Relaxed structures from a DFT study of CH4 adsorbed on Ni(111)

They can include metastable forms and reference structures, such as a clean host or a free molecule. Learned potentials proposed many of the starting structures, and made any amorphous part.

A slab (CH4Ni64, net moment 39.7 μB), relaxed in rev-vdW-DF2 with the first 32 atoms held:
69
Lattice="9.8909 0 0 -4.9455 8.5658 0 0 0 25" pbc="T T F"
Ni 0 0 6
Ni 2.473 0 6
Ni 4.946 0 6
Ni 7.418 0 6
Ni -1.236 2.141 6
Ni 1.236 2.141 6
Ni 3.709 2.141 6
Ni 6.182 2.141 6
Ni -2.473 4.283 6
Ni 0 4.283 6
Ni 2.473 4.283 6
Ni 4.946 4.283 6
Ni -3.709 6.424 6
Ni -1.236 6.424 6
Ni 1.236 6.424 6
Ni 3.709 6.424 6
Ni 0 1.428 8.019
Ni 2.473 1.428 8.019
Ni 4.946 1.428 8.019
Ni 7.418 1.428 8.019
Ni -1.236 3.569 8.019
Ni 1.236 3.569 8.019
Ni 3.709 3.569 8.019
Ni 6.182 3.569 8.019
Ni -2.473 5.71 8.019
Ni 0 5.71 8.019
Ni 2.473 5.71 8.019
Ni 4.946 5.71 8.019
Ni -3.709 7.852 8.019
Ni -1.236 7.852 8.019
Ni 1.236 7.852 8.019
Ni 3.709 7.852 8.019
Ni 1.24 0.712 10.033
Ni 3.713 0.712 10.033
Ni 6.185 0.712 10.033
Ni 8.658 0.712 10.033
Ni 0.003 2.853 10.033
Ni 2.476 2.853 10.033
Ni 4.949 2.853 10.032
Ni 7.422 2.853 10.033
Ni -1.233 4.995 10.033
Ni 1.24 4.995 10.033
Ni 3.713 4.995 10.032
Ni 6.185 4.995 10.032
Ni -2.469 7.136 10.033
Ni 0.003 7.136 10.033
Ni 2.476 7.136 10.032
Ni 4.949 7.136 10.032
Ni 0.003 -0.001 12.029
Ni -1.234 2.14 12.031
Ni 1.239 2.14 12.031
Ni 3.712 2.14 12.03
Ni 6.185 2.14 12.03
Ni -2.469 4.281 12.029
Ni 0.003 4.281 12.031
Ni 2.475 4.281 12.03
Ni 4.948 4.28 12.028
Ni -3.705 6.423 12.029
Ni -1.233 6.423 12.03
Ni 1.239 6.423 12.03
Ni 3.711 6.423 12.028
Ni -2.47 8.565 12.03
Ni 0.003 8.564 12.03
Ni 2.476 8.564 12.03
H 6.037 6.349 15.051
H 4.248 6.379 15.145
H 5.12 4.814 15.161
C 5.154 5.862 15.486
H 5.213 5.906 16.581

A slab (CH4Ni64, net moment 39.7 μB), relaxed in rev-vdW-DF2 with the first 32 atoms held:
69
Lattice="9.8909 0 0 -4.9455 8.5658 0 0 0 25" pbc="T T F"
Ni 0 0 6
Ni 2.473 0 6
Ni 4.946 0 6
Ni 7.418 0 6
Ni -1.236 2.141 6
Ni 1.236 2.141 6
Ni 3.709 2.141 6
Ni 6.182 2.141 6
Ni -2.473 4.283 6
Ni 0 4.283 6
Ni 2.473 4.283 6
Ni 4.946 4.283 6
Ni -3.709 6.424 6
Ni -1.236 6.424 6
Ni 1.236 6.424 6
Ni 3.709 6.424 6
Ni 0 1.428 8.019
Ni 2.473 1.428 8.019
Ni 4.946 1.428 8.019
Ni 7.418 1.428 8.019
Ni -1.236 3.569 8.019
Ni 1.236 3.569 8.019
Ni 3.709 3.569 8.019
Ni 6.182 3.569 8.019
Ni -2.473 5.71 8.019
Ni 0 5.71 8.019
Ni 2.473 5.71 8.019
Ni 4.946 5.71 8.019
Ni -3.709 7.852 8.019
Ni -1.236 7.852 8.019
Ni 1.236 7.852 8.019
Ni 3.709 7.852 8.019
Ni 1.24 0.712 10.032
Ni 3.713 0.712 10.033
Ni 6.185 0.712 10.033
Ni 8.658 0.712 10.032
Ni 0.003 2.853 10.032
Ni 2.477 2.853 10.032
Ni 4.949 2.853 10.033
Ni 7.421 2.853 10.033
Ni -1.233 4.995 10.033
Ni 1.24 4.995 10.033
Ni 3.713 4.995 10.033
Ni 6.185 4.995 10.033
Ni -2.469 7.136 10.033
Ni 0.004 7.136 10.033
Ni 2.476 7.136 10.033
Ni 4.949 7.136 10.033
Ni -1.234 2.14 12.028
Ni 1.24 2.14 12.028
Ni 3.712 2.14 12.03
Ni 6.185 2.14 12.03
Ni -2.47 4.282 12.03
Ni 0.003 4.282 12.029
Ni 2.476 4.282 12.03
Ni 4.948 4.281 12.03
Ni -3.706 6.423 12.03
Ni -1.234 6.423 12.031
Ni 1.239 6.423 12.031
Ni 3.712 6.423 12.03
Ni -4.942 8.563 12.028
Ni -2.469 8.564 12.029
Ni 0.003 8.564 12.031
Ni 2.475 8.564 12.029
H 0.118 0.345 15.113
H 8.83 1.695 15.111
H 0.697 2.041 15.13
C -0.086 1.358 15.486
H -0.097 1.35 16.583

A slab (CH4Ni64, net moment 39.7 μB), relaxed in rev-vdW-DF2 with the first 32 atoms held:
69
Lattice="9.8909 0 0 -4.9455 8.5658 0 0 0 25" pbc="T T F"
Ni 0 0 6
Ni 2.473 0 6
Ni 4.946 0 6
Ni 7.418 0 6
Ni -1.236 2.141 6
Ni 1.236 2.141 6
Ni 3.709 2.141 6
Ni 6.182 2.141 6
Ni -2.473 4.283 6
Ni 0 4.283 6
Ni 2.473 4.283 6
Ni 4.946 4.283 6
Ni -3.709 6.424 6
Ni -1.236 6.424 6
Ni 1.236 6.424 6
Ni 3.709 6.424 6
Ni 0 1.428 8.019
Ni 2.473 1.428 8.019
Ni 4.946 1.428 8.019
Ni 7.418 1.428 8.019
Ni -1.236 3.569 8.019
Ni 1.236 3.569 8.019
Ni 3.709 3.569 8.019
Ni 6.182 3.569 8.019
Ni -2.473 5.71 8.019
Ni 0 5.71 8.019
Ni 2.473 5.71 8.019
Ni 4.946 5.71 8.019
Ni -3.709 7.852 8.019
Ni -1.236 7.852 8.019
Ni 1.236 7.852 8.019
Ni 3.709 7.852 8.019
Ni 1.239 0.712 10.032
Ni 3.713 0.712 10.032
Ni 6.185 0.712 10.033
Ni 8.658 0.712 10.032
Ni 0.003 2.853 10.033
Ni 2.476 2.853 10.032
Ni 4.949 2.853 10.032
Ni 7.422 2.853 10.032
Ni -1.233 4.994 10.032
Ni 1.24 4.995 10.033
Ni 3.713 4.995 10.033
Ni 6.185 4.995 10.033
Ni -2.469 7.136 10.032
Ni 0.003 7.136 10.033
Ni 2.476 7.136 10.033
Ni 4.949 7.136 10.033
Ni -1.234 2.14 12.03
Ni 1.239 2.14 12.03
Ni 3.712 2.141 12.028
Ni 6.185 2.141 12.029
Ni -2.47 4.281 12.03
Ni 0.003 4.281 12.03
Ni 2.475 4.281 12.03
Ni 4.948 4.282 12.03
Ni -3.707 6.423 12.03
Ni -1.234 6.422 12.028
Ni 1.24 6.422 12.03
Ni 3.712 6.423 12.031
Ni -4.943 8.564 12.03
Ni -2.471 8.564 12.028
Ni 0.004 8.564 12.031
Ni 2.476 8.564 12.03
H 5.172 0.024 14.904
H -1.457 8.075 15.239
H 3.913 1.25 15.251
C 4.268 0.24 15.49
H 4.505 0.175 16.559

A slab (CH4Ni64, net moment 39.7 μB), relaxed in rev-vdW-DF2 with the first 32 atoms held:
69
Lattice="9.8909 0 0 -4.9455 8.5658 0 0 0 25" pbc="T T F"
Ni 0 0 6
Ni 2.473 0 6
Ni 4.946 0 6
Ni 7.418 0 6
Ni -1.236 2.141 6
Ni 1.236 2.141 6
Ni 3.709 2.141 6
Ni 6.182 2.141 6
Ni -2.473 4.283 6
Ni 0 4.283 6
Ni 2.473 4.283 6
Ni 4.946 4.283 6
Ni -3.709 6.424 6
Ni -1.236 6.424 6
Ni 1.236 6.424 6
Ni 3.709 6.424 6
Ni 0 1.428 8.019
Ni 2.473 1.428 8.019
Ni 4.946 1.428 8.019
Ni 7.418 1.428 8.019
Ni -1.236 3.569 8.019
Ni 1.236 3.569 8.019
Ni 3.709 3.569 8.019
Ni 6.182 3.569 8.019
Ni -2.473 5.71 8.019
Ni 0 5.71 8.019
Ni 2.473 5.71 8.019
Ni 4.946 5.71 8.019
Ni -3.709 7.852 8.019
Ni -1.236 7.852 8.019
Ni 1.236 7.852 8.019
Ni 3.709 7.852 8.019
Ni 1.24 0.712 10.032
Ni 3.712 0.712 10.032
Ni 6.186 0.712 10.033
Ni 8.658 0.712 10.033
Ni 0.003 2.853 10.032
Ni 2.476 2.853 10.032
Ni 4.949 2.853 10.032
Ni 7.422 2.853 10.033
Ni -1.233 4.995 10.033
Ni 1.24 4.995 10.033
Ni 3.713 4.995 10.033
Ni 6.185 4.995 10.033
Ni -2.469 7.136 10.033
Ni 0.003 7.136 10.033
Ni 2.476 7.136 10.033
Ni 4.949 7.136 10.033
Ni -1.234 2.14 12.03
Ni 1.238 2.141 12.028
Ni 3.713 2.141 12.028
Ni 6.185 2.14 12.03
Ni -2.47 4.281 12.03
Ni 0.003 4.281 12.03
Ni 2.476 4.282 12.03
Ni 4.948 4.281 12.03
Ni -3.707 6.422 12.03
Ni -1.233 6.422 12.03
Ni 1.239 6.423 12.031
Ni 3.712 6.423 12.031
Ni -4.944 8.564 12.029
Ni -2.47 8.563 12.029
Ni 0.004 8.564 12.029
Ni 2.476 8.564 12.031
H 2.438 0.03 15.011
H 3.52 1.45 15.171
H 1.742 1.671 15.195
C 2.567 1.01 15.491
H 2.566 0.885 16.581

A slab (CH4Ni64, net moment 39.7 μB), relaxed in rev-vdW-DF2 with the first 32 atoms held:
69
Lattice="9.8909 0 0 -4.9455 8.5658 0 0 0 25" pbc="T T F"
Ni 0 0 6
Ni 2.473 0 6
Ni 4.946 0 6
Ni 7.418 0 6
Ni -1.236 2.141 6
Ni 1.236 2.141 6
Ni 3.709 2.141 6
Ni 6.182 2.141 6
Ni -2.473 4.283 6
Ni 0 4.283 6
Ni 2.473 4.283 6
Ni 4.946 4.283 6
Ni -3.709 6.424 6
Ni -1.236 6.424 6
Ni 1.236 6.424 6
Ni 3.709 6.424 6
Ni 0 1.428 8.019
Ni 2.473 1.428 8.019
Ni 4.946 1.428 8.019
Ni 7.418 1.428 8.019
Ni -1.236 3.569 8.019
Ni 1.236 3.569 8.019
Ni 3.709 3.569 8.019
Ni 6.182 3.569 8.019
Ni -2.473 5.71 8.019
Ni 0 5.71 8.019
Ni 2.473 5.71 8.019
Ni 4.946 5.71 8.019
Ni -3.709 7.852 8.019
Ni -1.236 7.852 8.019
Ni 1.236 7.852 8.019
Ni 3.709 7.852 8.019
Ni 1.24 0.712 10.032
Ni 3.712 0.712 10.032
Ni 6.185 0.712 10.033
Ni 8.658 0.712 10.033
Ni 0.004 2.853 10.032
Ni 2.476 2.853 10.033
Ni 4.949 2.853 10.033
Ni 7.422 2.853 10.033
Ni -1.233 4.995 10.033
Ni 1.24 4.995 10.032
Ni 3.713 4.994 10.032
Ni 6.185 4.995 10.033
Ni -2.469 7.136 10.033
Ni 0.003 7.136 10.032
Ni 2.476 7.136 10.032
Ni 4.949 7.136 10.032
Ni 7.421 0 12.03
Ni -1.233 2.141 12.029
Ni 1.239 2.14 12.03
Ni 3.712 2.14 12.03
Ni 6.184 2.141 12.03
Ni -2.47 4.282 12.031
Ni 0.003 4.281 12.031
Ni 2.476 4.282 12.03
Ni 4.948 4.281 12.031
Ni -3.706 6.423 12.03
Ni -1.234 6.423 12.031
Ni 1.238 6.422 12.028
Ni 3.713 6.422 12.028
Ni -4.941 8.564 12.028
Ni -2.47 8.564 12.03
Ni 0.002 8.564 12.029
H 7.449 0.212 14.929
H 3.654 7.437 15.227
H 1.89 7.126 15.258
C 2.675 7.854 15.498
H 2.654 8.079 16.571
